Relaxed structures from a DFT study of interstitial H near the interface of SiO2 on Si0.5Ge0.5(001) strained to Si

They can include metastable forms and reference structures, such as a clean host or a free molecule. Learned potentials proposed many of the starting structures, and made any amorphous part.

A periodic cell (Ge44H7O69Si89, net moment 1 μB), relaxed in r2SCAN:
209
Lattice="10.8886 0 0 0 10.8886 0 0.5626 0.159 30.5215" pbc="T T T"
O 2.866 8.158 0.134
O 8.38 2.671 0.244
Si 4.396 4.132 0.637
Si 1.694 7.083 0.584
Si 3.929 9.32 0.641
Si 1.324 1.231 0.703
Si 7.289 1.543 0.758
Si 9.449 3.786 0.833
Si 7.506 7.351 0.761
Si 9.145 9.1 0.754
Si 2.807 5.397 1.863
Ge 5.629 8.236 1.94
Ge 5.734 2.8 2.049
Si 8.322 5.499 1.993
Ge 0.151 8.235 1.964
Si 2.816 10.881 2.011
Si 8.294 10.828 2.113
Ge 0.117 2.64 2.161
Ge 4.217 6.769 3.3
Ge 4.235 1.391 3.354
Si 1.544 4.09 3.385
Ge 9.727 6.795 3.422
Si 1.5 9.559 3.436
Si 7.035 4.165 3.47
Si 6.893 9.562 3.476
Ge 9.639 1.275 3.553
Si 2.899 8.187 4.74
Si 2.913 2.782 4.77
Ge 0.194 5.409 4.842
Ge 5.578 5.449 4.827
Si 8.329 8.207 4.781
Si 8.346 2.779 4.851
Ge 0.169 10.83 4.931
Ge 5.556 10.911 4.864
Ge 1.588 1.41 6.213
Ge 6.989 1.408 6.239
Si 4.216 4.096 6.225
Ge 1.591 6.829 6.206
Ge 7.003 6.843 6.211
Si 4.186 9.526 6.212
Si 9.694 4.085 6.251
Si 9.635 9.499 6.261
Ge 5.614 2.793 7.643
Si 2.9 5.44 7.63
Si 8.337 5.438 7.607
Ge 0.178 8.191 7.629
Ge 5.619 8.239 7.624
Si 2.883 10.887 7.615
Si 8.322 10.883 7.633
Ge 0.209 2.776 7.654
Ge 4.232 1.377 9.019
Ge 9.688 1.37 9.029
Si 7.019 4.121 9.032
Ge 4.242 6.829 9.032
Ge 9.681 6.797 9.029
Si 1.547 9.565 9.014
Si 1.584 4.118 9.061
Si 6.994 9.569 9.053
Si 2.935 2.773 10.437
Si 8.367 2.785 10.415
Ge 5.649 5.452 10.444
Si 8.348 8.203 10.409
Si 2.902 8.254 10.4
Ge 11.076 5.44 10.461
Ge 5.622 10.921 10.457
Ge 11.064 10.867 10.453
Ge 1.601 1.377 11.827
Ge 7.039 1.428 11.848
Si 4.279 4.109 11.842
Si 9.686 4.1 11.85
Ge 1.583 6.882 11.822
Si 9.655 9.522 11.829
Si 4.222 9.577 11.828
Ge 7.039 6.84 11.864
Ge 11.089 2.754 13.207
Si 2.961 5.499 13.179
Ge 5.628 8.268 13.209
Si 8.323 10.854 13.217
Ge 5.685 2.834 13.296
Si 8.371 5.438 13.277
Ge 11.03 8.207 13.253
Si 2.912 10.889 13.274
Si 1.61 4.161 14.499
Ge 9.723 1.296 14.575
Ge 4.298 6.867 14.627
Si 1.533 9.532 14.638
Ge 4.306 1.389 14.655
Ge 9.679 6.813 14.727
Si 6.971 9.569 14.667
Si 7.069 4.164 14.757
Si 3.079 2.999 15.822
Si 8.449 2.699 16.006
Ge 11.176 5.404 16.015
Si 2.862 8.185 16.007
Si 11.086 10.852 16.014
Ge 5.76 5.644 16.141
Si 8.303 8.242 16.076
Ge 5.658 10.929 16.152
O 1.191 0.976 16.871
Si 10.166 3.678 17.26
Si 4.12 4.453 17.305
Si 7.357 1.178 17.42
Si 1.835 6.561 17.373
Si 4.045 9.645 17.372
Si 9.488 9.765 17.376
Ge 6.934 7.165 17.749
O 3.01 5.529 17.875
O 8.402 10.893 17.9
Si 0.788 2.068 18.014
H 3.124 10.592 18.059
O 4.946 3.805 18.55
H 9.676 4.183 18.554
O 2.162 2.647 18.663
O 1.089 7.141 18.704
O 10.014 8.94 18.699
O 6.84 1.967 18.757
Si 5.372 8.554 18.904
O 10.819 1.22 19.115
Si 6.269 3.356 19.358
O 7.457 4.467 19.405
Si 10.622 7.623 19.434
O 9.555 6.393 19.468
H 2.394 2.601 19.599
Si 7.967 6.012 19.637
O 5.993 9.787 19.824
O 4.717 7.505 20.002
Si 10.704 1.19 20.716
O 5.74 3.101 20.854
O 11.026 8.072 20.936
O 9.14 1.12 21.144
O 7.705 6.308 21.23
O 4.612 0.751 21.27
O 0.534 2.523 21.272
Si 5.574 10.343 21.294
O 0.553 10.733 21.255
O 3.131 2.863 21.448
Si 4.481 7.612 21.607
Si 4.634 2.308 21.712
O 2.966 7.153 21.931
Si 10.85 9.363 21.889
O 1.499 4.869 21.98
O 4.766 9.151 22.047
Si 1.689 3.252 22.128
O 9.255 9.578 22.138
O 6.914 10.782 22.071
Si 8.49 11.002 22.243
O 5.468 6.651 22.445
Si 6.963 6.085 22.658
Si 2.276 6.005 22.835
O 6.929 4.518 23.096
O 5.104 2.53 23.245
O 0.729 9.12 23.282
O 1.548 2.704 23.632
O 3.446 5.201 23.614
O 8.769 0.767 23.684
O 7.641 6.917 23.876
O 1.321 6.661 23.952
Si 6.154 3.467 24.064
H 1.986 3.156 24.363
Si 0.616 8.024 24.46
O 9.967 7.697 24.734
O 7.177 2.51 24.862
Si 8.051 1.163 25.064
O 5.323 4.324 25.159
Si 3.901 5.08 25.152
Si 8.53 7.184 25.201
O 7.104 10.805 25.508
O 2.731 4.161 25.81
O 4.02 6.535 25.831
O 1.29 8.585 25.798
O 8.695 5.791 26.028
O 9.25 1.454 26.105
O 7.912 8.342 26.164
O 5.39 8.807 26.233
H 2.803 10.546 26.32
Si 6.836 9.52 26.461
O 0.746 2.668 26.694
Si 4.502 7.631 26.925
Si 2.105 9.408 26.926
Si 2.032 3.545 27.132
Si 10.138 2.239 27.196
O 9.364 3.627 27.537
Si 8.972 5.204 27.513
O 3.197 8.36 27.552
O 3.135 2.614 27.857
O 5.309 4.15 27.924
O 5.38 6.826 28.031
O 1.079 9.966 28.048
O 6.899 10.112 27.974
O 1.636 4.781 28.082
O 5.409 1.45 28.242
O 10.199 6.055 28.181
O 10.347 1.195 28.422
O 7.608 5.386 28.355
Si 4.592 2.817 28.526
Si 6.021 5.452 28.608
Si 6.164 0.228 29.012
Si 0.593 5.548 29.048
Si 11.023 10.762 29.091
O 9.915 9.737 29.694
O 1.416 6.736 29.775
O 5.078 10.246 29.838
H 7.769 7.286 29.851
O 7.26 0.917 29.973
O 4.452 3.116 30.114
O 10.914 4.483 30.109
H 2.451 2.275 30.208
O 5.754 5.385 30.21
O 0.969 0.308 30.4

A periodic cell (Ge44H7O69Si89, charge -1), relaxed in r2SCAN:
209
Lattice="10.8886 0 0 0 10.8886 0 0.5626 0.159 30.5215" pbc="T T T"
O 2.849 8.152 0.12
O 8.367 2.66 0.24
Si 4.381 4.14 0.628
Si 1.676 7.078 0.577
Si 3.925 9.312 0.614
Si 1.308 1.239 0.702
Si 9.129 9.099 0.736
Si 7.27 1.536 0.755
Si 9.434 3.778 0.829
Si 7.489 7.346 0.75
Si 2.781 5.388 1.862
Ge 5.607 8.223 1.936
Ge 5.708 2.795 2.042
Si 8.3 5.491 1.986
Ge 0.126 8.225 1.958
Si 2.802 10.873 1.992
Si 8.265 10.815 2.108
Ge 0.09 2.628 2.169
Ge 4.189 6.759 3.301
Ge 4.204 1.384 3.356
Si 1.516 4.079 3.394
Ge 9.697 6.787 3.425
Si 1.478 9.551 3.422
Si 7.007 4.158 3.466
Si 6.864 9.549 3.479
Ge 9.603 1.26 3.553
Si 2.861 8.173 4.738
Si 2.873 2.761 4.788
Si 8.305 2.761 4.849
Ge 5.542 5.431 4.829
Si 8.29 8.189 4.793
Ge 0.154 5.392 4.853
Ge 0.132 10.807 4.925
Ge 5.519 10.895 4.869
Ge 1.532 1.381 6.226
Ge 6.949 1.395 6.248
Si 4.18 4.082 6.237
Ge 1.553 6.817 6.212
Ge 6.957 6.823 6.224
Si 4.139 9.508 6.218
Si 9.642 4.061 6.258
Si 9.598 9.483 6.272
Si 2.854 5.424 7.641
Si 8.281 5.404 7.624
Ge 5.56 8.213 7.638
Ge 11.022 8.166 7.645
Si 2.821 10.848 7.629
Si 8.277 10.867 7.645
Ge 0.141 2.743 7.669
Ge 5.57 2.773 7.66
Ge 4.158 1.359 9.012
Ge 9.633 6.761 9.034
Ge 9.622 1.345 9.074
Si 1.524 4.093 9.054
Si 6.965 4.097 9.072
Ge 4.186 6.808 9.066
Si 1.495 9.523 9.057
Si 6.936 9.55 9.055
Si 2.863 2.754 10.438
Si 8.289 8.169 10.397
Ge 5.534 10.896 10.441
Si 8.3 2.761 10.479
Ge 5.577 5.421 10.487
Ge 11.016 5.389 10.47
Si 2.835 8.201 10.469
Ge 11.012 10.838 10.491
Si 9.581 9.472 11.833
Ge 1.543 1.376 11.854
Ge 6.894 1.41 11.861
Si 4.179 4.076 11.876
Si 9.656 4.069 11.908
Ge 1.516 6.781 11.884
Ge 6.999 6.815 11.874
Si 4.158 9.573 11.856
Ge 5.58 8.249 13.2
Si 8.199 10.814 13.158
Ge 11.041 2.705 13.295
Ge 5.57 2.829 13.348
Si 2.859 5.386 13.302
Si 8.312 5.407 13.306
Ge 10.943 8.126 13.263
Si 2.86 10.91 13.309
Ge 9.502 1.29 14.52
Ge 4.257 6.85 14.611
Si 1.448 9.502 14.575
Si 1.548 4.029 14.733
Si 6.906 9.558 14.667
Ge 4.21 1.405 14.777
Si 7.057 4.083 14.772
Ge 9.607 6.761 14.802
Si 10.885 10.795 15.846
Si 2.838 8.23 15.941
Si 8.574 2.846 16.06
Ge 5.82 5.693 16.084
Si 8.26 8.274 16.095
Si 3.081 2.947 16.228
Ge 11.106 5.388 16.153
Ge 5.672 10.958 16.17
O 0.922 1.084 16.5
Si 7.394 1.308 17.336
Si 4.217 4.636 17.344
Si 1.836 6.66 17.33
Si 4.006 9.668 17.315
Si 9.428 9.817 17.382
O 2.529 2.414 17.731
Ge 6.91 7.197 17.745
Si 0.946 2.001 17.829
O 8.414 0.121 17.896
O 3.057 5.687 17.863
Si 10.669 3.965 18.004
H 3.056 10.594 17.994
O 1.105 7.318 18.643
O 6.785 2.078 18.659
O 4.982 4.055 18.665
O 9.964 9.035 18.734
H 9.435 3.777 18.768
Si 5.31 8.567 18.857
H 0.715 4.596 19.007
O 0.494 1.033 19.067
Si 6.304 3.447 19.358
O 7.512 4.536 19.437
O 9.585 6.468 19.419
Si 10.638 7.718 19.411
Si 8.003 6.082 19.628
O 5.954 9.821 19.731
O 4.698 7.546 20.007
Si 10.995 1.141 20.628
O 9.392 1.076 20.949
O 5.864 3.1 20.865
O 11.065 8.11 20.929
O 0.688 2.539 21.171
O 7.784 6.381 21.237
Si 5.668 10.375 21.224
O 4.691 0.766 21.303
O 0.764 10.724 21.34
O 3.277 2.933 21.504
Si 4.549 7.656 21.616
Si 4.746 2.328 21.723
O 7.079 10.835 21.846
O 1.606 4.922 21.903
Si 10.97 9.377 21.924
O 3.033 7.245 22.013
Si 8.637 0.201 22.096
Si 1.798 3.301 22.05
O 4.944 9.173 22.055
O 9.393 9.661 22.194
O 5.516 6.638 22.414
Si 7.023 6.118 22.646
Si 2.349 6.025 22.821
O 7.022 4.556 23.107
O 5.24 2.528 23.259
O 0.819 9.068 23.322
O 8.771 0.965 23.513
O 1.548 2.787 23.563
O 3.511 5.205 23.6
O 7.659 6.968 23.878
O 1.367 6.601 23.966
Si 6.245 3.504 24.075
H 2.015 3.205 24.293
Si 0.669 7.962 24.48
O 10.016 7.641 24.738
O 7.253 2.567 24.923
Si 8.128 1.206 24.964
Si 3.961 5.104 25.137
O 5.389 4.363 25.155
Si 8.56 7.19 25.201
O 7.22 10.805 25.4
O 2.794 4.197 25.817
O 4.073 6.569 25.801
O 1.319 8.502 25.843
O 9.359 1.427 25.992
O 8.668 5.789 26.028
O 7.985 8.37 26.165
O 5.463 8.83 26.184
H 2.769 10.535 26.277
Si 6.906 9.559 26.398
O 0.785 2.686 26.646
Si 4.576 7.659 26.89
Si 2.133 9.383 26.925
Si 10.183 2.223 27.122
Si 2.062 3.562 27.108
O 9.375 3.591 27.475
Si 8.972 5.167 27.492
O 3.285 8.394 27.54
O 3.137 2.609 27.844
O 5.298 4.159 27.913
O 6.93 10.178 27.904
O 5.452 6.838 27.99
O 1.645 4.774 28.081
O 1.116 9.93 28.064
O 5.401 1.454 28.24
O 10.199 6.02 28.16
O 10.378 1.171 28.348
O 7.624 5.322 28.368
Si 4.589 2.823 28.518
Si 6.034 5.448 28.595
Si 6.172 0.229 28.984
Si 0.589 5.53 29.04
Si 11.035 10.752 29.066
O 9.914 9.744 29.676
O 1.4 6.728 29.766
H 7.747 7.279 29.84
O 5.105 10.206 29.8
O 7.254 0.912 29.963
O 4.444 3.123 30.103
O 10.906 4.468 30.104
H 2.435 2.302 30.224
O 5.733 5.396 30.193
O 0.959 0.328 30.378

A periodic cell (Ge44H7O69Si89, charge -1), relaxed in r2SCAN:
209
Lattice="10.8886 0 0 0 10.8886 0 0.5626 0.159 30.5215" pbc="T T T"
O 2.86 8.167 0.123
O 8.377 2.677 0.241
Si 4.395 4.146 0.627
Si 1.686 7.093 0.577
Si 3.933 9.327 0.618
Si 1.319 1.252 0.698
Si 9.144 9.111 0.74
Si 7.284 1.55 0.756
Si 9.442 3.794 0.831
Si 7.5 7.362 0.751
Si 2.795 5.401 1.856
Ge 5.62 8.24 1.935
Ge 5.726 2.811 2.045
Si 8.312 5.509 1.988
Ge 0.142 8.243 1.96
Si 2.814 10.891 1.993
Si 8.284 10.832 2.109
Ge 0.103 2.643 2.165
Ge 4.203 6.775 3.296
Ge 4.22 1.401 3.352
Si 1.531 4.095 3.386
Ge 9.713 6.805 3.422
Si 1.493 9.571 3.425
Si 7.023 4.176 3.468
Si 6.88 9.567 3.475
Ge 9.62 1.279 3.554
Si 2.88 8.193 4.735
Si 2.892 2.782 4.779
Ge 0.176 5.414 4.844
Ge 5.559 5.454 4.827
Si 8.31 8.21 4.787
Ge 5.537 0.027 4.863
Si 8.325 2.784 4.85
Ge 0.152 10.831 4.927
Ge 1.557 1.409 6.223
Ge 6.966 1.415 6.242
Si 4.196 4.102 6.229
Ge 1.572 6.837 6.207
Ge 6.978 6.847 6.218
Si 4.161 9.53 6.211
Si 9.668 4.088 6.252
Si 9.616 9.505 6.266
Si 2.876 5.445 7.634
Si 8.309 5.434 7.615
Ge 0.155 8.192 7.638
Ge 5.585 8.24 7.63
Si 2.85 10.876 7.623
Si 8.298 10.89 7.637
Ge 0.169 2.776 7.663
Ge 5.589 2.796 7.651
Ge 4.19 1.382 9.014
Ge 4.212 6.83 9.049
Ge 9.656 6.792 9.032
Si 1.52 9.553 9.041
Ge 9.649 1.375 9.053
Si 1.55 4.122 9.057
Si 6.991 4.121 9.05
Si 6.959 9.578 9.051
Si 2.888 2.773 10.435
Si 2.866 8.232 10.443
Si 8.312 8.201 10.396
Si 8.324 2.786 10.455
Ge 5.614 5.448 10.463
Ge 11.046 5.432 10.473
Ge 5.57 10.924 10.451
Ge 11.035 10.871 10.469
Ge 1.567 1.388 11.849
Si 4.221 4.105 11.846
Si 9.611 9.515 11.819
Si 4.183 9.591 11.844
Ge 6.951 1.435 11.866
Si 9.67 4.097 11.88
Ge 1.548 6.844 11.874
Ge 7.015 6.846 11.863
Si 2.914 5.439 13.25
Ge 5.601 8.277 13.202
Si 8.25 10.839 13.184
Ge 11.064 2.747 13.26
Ge 5.587 2.836 13.327
Si 8.353 5.455 13.283
Ge 10.986 8.21 13.255
Si 2.878 10.906 13.301
Ge 9.627 1.268 14.536
Si 1.596 4.085 14.635
Ge 4.27 6.885 14.615
Si 1.461 9.562 14.634
Ge 4.225 1.402 14.744
Si 7.014 4.184 14.722
Si 6.943 9.563 14.677
Ge 9.665 6.82 14.751
Si 8.376 2.709 15.934
Si 2.804 8.198 15.964
Si 11.01 10.898 16.014
Si 3.071 2.965 16.122
Ge 11.114 5.383 16.065
Ge 5.819 5.747 16.11
Si 8.318 8.286 16.092
Ge 5.633 10.916 16.164
O 1.041 1.113 16.726
Si 10.08 3.611 17.226
Si 4.217 4.596 17.29
Si 7.331 1.208 17.402
Si 1.812 6.581 17.356
Si 3.993 9.627 17.35
Si 9.482 9.813 17.413
O 2.561 2.583 17.638
O 3.051 5.626 17.845
Ge 6.968 7.203 17.756
O 8.394 10.951 17.92
Si 0.945 2.264 18.036
H 3.069 10.575 18.032
H 9.486 4.148 18.457
O 5.01 3.994 18.581
O 6.805 2.032 18.714
O 1.101 7.213 18.683
O 9.983 8.969 18.741
Si 5.341 8.543 18.875
O 11.203 1.102 19.088
H 1.052 3.339 19.115
Si 6.281 3.414 19.37
Si 10.635 7.65 19.439
O 7.493 4.493 19.485
O 9.589 6.402 19.455
Si 8.006 6.036 19.648
O 5.955 9.795 19.771
O 4.717 7.496 19.994
Si 10.879 1.113 20.652
O 5.755 3.096 20.853
O 9.272 0.994 20.973
O 11.046 8.044 20.957
O 7.76 6.375 21.243
O 4.668 0.734 21.316
Si 5.621 10.327 21.267
O 0.679 10.667 21.295
O 0.541 2.436 21.383
O 3.181 2.84 21.541
Si 4.509 7.598 21.6
Si 4.675 2.296 21.735
Si 10.93 9.331 21.926
O 1.538 4.844 21.959
O 2.995 7.15 21.954
O 4.842 9.127 22.045
O 7.012 10.736 21.963
Si 8.58 0.116 22.146
Si 1.718 3.22 22.133
O 9.348 9.579 22.222
O 5.491 6.616 22.422
Si 7 6.1 22.649
Si 2.313 5.966 22.821
O 7.003 4.532 23.088
O 5.205 2.516 23.259
O 0.808 9.053 23.318
O 8.772 0.893 23.549
O 3.496 5.177 23.603
O 1.562 2.76 23.678
O 7.632 6.943 23.89
O 1.367 6.589 23.973
Si 6.227 3.484 24.061
H 2.069 3.21 24.359
Si 0.658 7.947 24.475
O 10.003 7.622 24.723
O 7.244 2.549 24.9
Si 8.124 1.194 24.982
O 5.389 4.353 25.149
Si 3.964 5.1 25.134
Si 8.549 7.177 25.198
O 7.209 10.809 25.442
O 2.805 4.206 25.842
O 4.087 6.57 25.786
O 1.294 8.489 25.847
O 9.352 1.444 26.008
O 8.667 5.781 26.033
O 7.98 8.359 26.165
O 5.459 8.834 26.201
H 2.765 10.515 26.254
Si 6.907 9.55 26.42
O 0.79 2.698 26.676
Si 4.571 7.654 26.887
Si 2.124 9.373 26.914
Si 10.184 2.232 27.136
Si 2.072 3.567 27.128
O 9.376 3.598 27.497
Si 8.979 5.174 27.499
O 3.271 8.379 27.532
O 3.151 2.611 27.858
O 5.319 4.157 27.916
O 6.942 10.157 27.932
O 5.446 6.835 27.991
O 1.667 4.782 28.104
O 1.121 9.937 28.058
O 5.422 1.455 28.236
O 10.213 6.028 28.155
O 10.378 1.175 28.358
O 7.634 5.343 28.38
Si 4.609 2.822 28.52
Si 6.043 5.454 28.596
Si 6.185 0.231 28.99
Si 0.6 5.546 29.043
Si 11.046 10.758 29.066
O 9.93 9.749 29.681
O 1.403 6.749 29.769
H 7.758 7.295 29.841
O 5.107 10.226 29.808
O 7.265 0.919 29.97
O 4.469 3.12 30.108
O 10.912 4.49 30.11
H 2.447 2.319 30.224
O 5.742 5.405 30.195
O 0.979 0.336 30.373

A periodic cell (Ge44H7O69Si89, charge -1), relaxed in r2SCAN:
209
Lattice="10.8886 0 0 0 10.8886 0 0.5626 0.159 30.5215" pbc="T T T"
O 2.868 8.163 0.124
O 8.384 2.672 0.245
Si 4.397 4.155 0.623
Si 1.695 7.09 0.582
Si 3.939 9.325 0.619
Si 1.315 1.252 0.699
Si 9.141 9.109 0.736
Si 7.285 1.549 0.758
Si 9.448 3.789 0.838
Si 7.505 7.354 0.752
Si 2.804 5.401 1.863
Ge 5.625 8.235 1.936
Ge 5.721 2.806 2.039
Si 8.315 5.502 1.991
Ge 0.141 8.236 1.954
Si 2.81 10.884 1.989
Si 8.283 10.825 2.108
Ge 0.112 2.644 2.173
Ge 4.213 6.768 3.3
Ge 4.221 1.391 3.351
Si 1.541 4.09 3.395
Ge 9.719 6.796 3.424
Si 1.495 9.557 3.421
Si 7.024 4.163 3.466
Si 6.886 9.557 3.479
Ge 9.627 1.267 3.551
Si 2.883 8.181 4.733
Si 2.896 2.769 4.786
Si 8.327 2.766 4.847
Ge 5.564 5.438 4.827
Si 8.313 8.196 4.791
Ge 0.181 5.404 4.851
Ge 0.154 10.813 4.923
Ge 5.539 10.903 4.866
Ge 1.558 1.385 6.222
Ge 6.973 1.398 6.245
Si 4.205 4.086 6.235
Si 9.672 4.067 6.25
Ge 1.582 6.827 6.213
Ge 6.984 6.826 6.221
Si 4.163 9.51 6.212
Si 9.623 9.487 6.269
Si 2.885 5.431 7.638
Si 8.312 5.407 7.615
Ge 0.161 8.175 7.644
Ge 5.585 8.214 7.631
Si 2.849 10.853 7.623
Si 8.303 10.868 7.641
Ge 0.168 2.746 7.662
Ge 5.596 2.776 7.658
Ge 4.193 1.354 9.011
Si 1.559 4.092 9.041
Ge 9.662 6.762 9.027
Si 6.963 9.548 9.047
Ge 9.649 1.348 9.067
Si 7 4.097 9.062
Ge 4.223 6.807 9.068
Si 1.525 9.533 9.052
Si 2.895 2.752 10.427
Si 8.31 8.162 10.388
Ge 5.568 10.889 10.444
Si 8.321 2.754 10.476
Ge 5.631 5.42 10.486
Ge 11.053 5.388 10.453
Si 2.871 8.211 10.456
Ge 11.041 10.85 10.486
Si 9.607 9.469 11.808
Ge 1.584 1.377 11.852
Ge 6.927 1.398 11.876
Si 4.23 4.064 11.856
Si 9.686 4.067 11.884
Ge 1.553 6.785 11.852
Ge 7.033 6.821 11.892
Si 4.196 9.569 11.86
Si 2.947 5.423 13.245
Ge 10.991 8.148 13.216
Ge 5.585 8.227 13.226
Si 8.226 10.783 13.166
Ge 11.089 2.736 13.275
Si 8.386 5.417 13.302
Si 2.882 10.894 13.306
Ge 5.563 2.785 13.369
Ge 9.624 1.218 14.482
Si 1.63 4.095 14.648
Si 1.549 9.422 14.555
Si 7.027 4.142 14.722
Ge 4.212 6.895 14.663
Si 6.923 9.532 14.687
Ge 4.201 1.363 14.834
Ge 9.704 6.785 14.781
Si 10.981 10.69 15.823
Si 8.336 2.597 15.921
Si 2.577 7.96 16.038
Ge 0.307 5.39 16.119
Ge 5.822 5.721 16.08
Si 8.29 8.216 16.083
Si 3.049 2.991 16.196
Ge 5.584 10.812 16.231
O 1.095 0.873 16.554
Si 10.039 3.567 17.137
Si 4.304 4.565 17.347
Si 3.86 9.452 17.27
Si 9.492 9.724 17.348
Si 7.328 1.109 17.417
Si 0.788 2.006 17.671
O 2.281 2.672 17.668
Ge 6.942 7.174 17.766
O 8.456 10.892 17.891
O 3.214 5.609 18.004
H 3.028 10.447 18.013
Si 1.59 5.816 18.086
H 9.607 3.976 18.488
O 5.122 3.87 18.574
O 10.064 8.963 18.695
O 6.926 1.954 18.767
Si 5.285 8.539 18.836
O 1.167 7.191 18.868
O 0.355 1.222 19.027
H 1.127 4.731 18.988
Si 6.411 3.356 19.381
O 7.602 4.462 19.454
O 9.607 6.434 19.495
Si 10.659 7.685 19.498
Si 8.025 6.031 19.646
O 5.858 9.867 19.667
O 4.785 7.515 20.041
Si 10.941 1.268 20.603
O 5.898 3.096 20.883
O 9.349 1.222 20.966
O 10.998 8.173 21.008
O 0.693 2.632 21.156
O 7.739 6.348 21.238
Si 5.624 10.429 21.167
O 4.632 0.811 21.286
O 0.704 10.814 21.259
O 3.291 3.033 21.487
Si 4.584 7.69 21.635
Si 4.734 2.368 21.722
O 7.042 10.921 21.748
O 1.596 5.006 21.89
Si 10.924 9.496 21.924
Si 1.806 3.386 22.036
O 3.051 7.31 21.997
O 4.957 9.222 22.034
Si 8.578 0.317 22.076
O 9.351 9.79 22.193
O 5.524 6.699 22.497
Si 7.023 6.133 22.674
Si 2.331 6.115 22.808
O 7 4.574 23.146
O 5.211 2.557 23.268
O 0.785 9.228 23.326
O 8.662 1.066 23.502
O 1.559 2.857 23.543
O 3.466 5.281 23.611
O 1.339 6.731 23.919
O 7.724 6.983 23.868
Si 6.2 3.531 24.104
H 2.014 3.275 24.281
Si 0.672 8.094 24.465
O 10.03 7.771 24.78
Si 8.075 1.251 24.984
O 7.179 2.599 24.994
Si 3.915 5.155 25.144
O 5.337 4.407 25.161
Si 8.59 7.237 25.206
O 7.202 10.823 25.407
O 2.75 4.232 25.806
O 4.03 6.608 25.829
O 1.377 8.612 25.808
O 9.332 1.466 25.984
O 8.732 5.831 26.019
O 7.957 8.381 26.174
O 5.442 8.858 26.198
Si 6.89 9.579 26.407
H 2.826 10.617 26.353
O 0.779 2.688 26.651
Si 4.556 7.691 26.912
Si 2.157 9.454 26.944
Si 10.168 2.245 27.12
Si 2.051 3.574 27.104
O 9.38 3.624 27.475
Si 8.989 5.204 27.489
O 3.276 8.436 27.572
O 3.148 2.632 27.823
O 5.31 4.179 27.909
O 6.93 10.197 27.911
O 5.437 6.861 28.002
O 1.642 4.78 28.087
O 1.109 9.974 28.064
O 5.406 1.475 28.244
O 10.207 6.046 28.183
O 10.347 1.189 28.345
O 7.625 5.367 28.336
Si 4.594 2.846 28.51
Si 6.039 5.473 28.589
Si 6.176 0.251 28.99
Si 0.6 5.545 29.052
Si 11.019 10.781 29.068
O 9.912 9.757 29.675
O 1.422 6.737 29.77
H 7.767 7.285 29.842
O 5.112 10.228 29.807
O 7.264 0.931 29.964
O 4.442 3.149 30.095
O 10.92 4.481 30.115
H 2.452 2.3 30.213
O 5.758 5.407 30.19
O 0.935 0.362 30.382
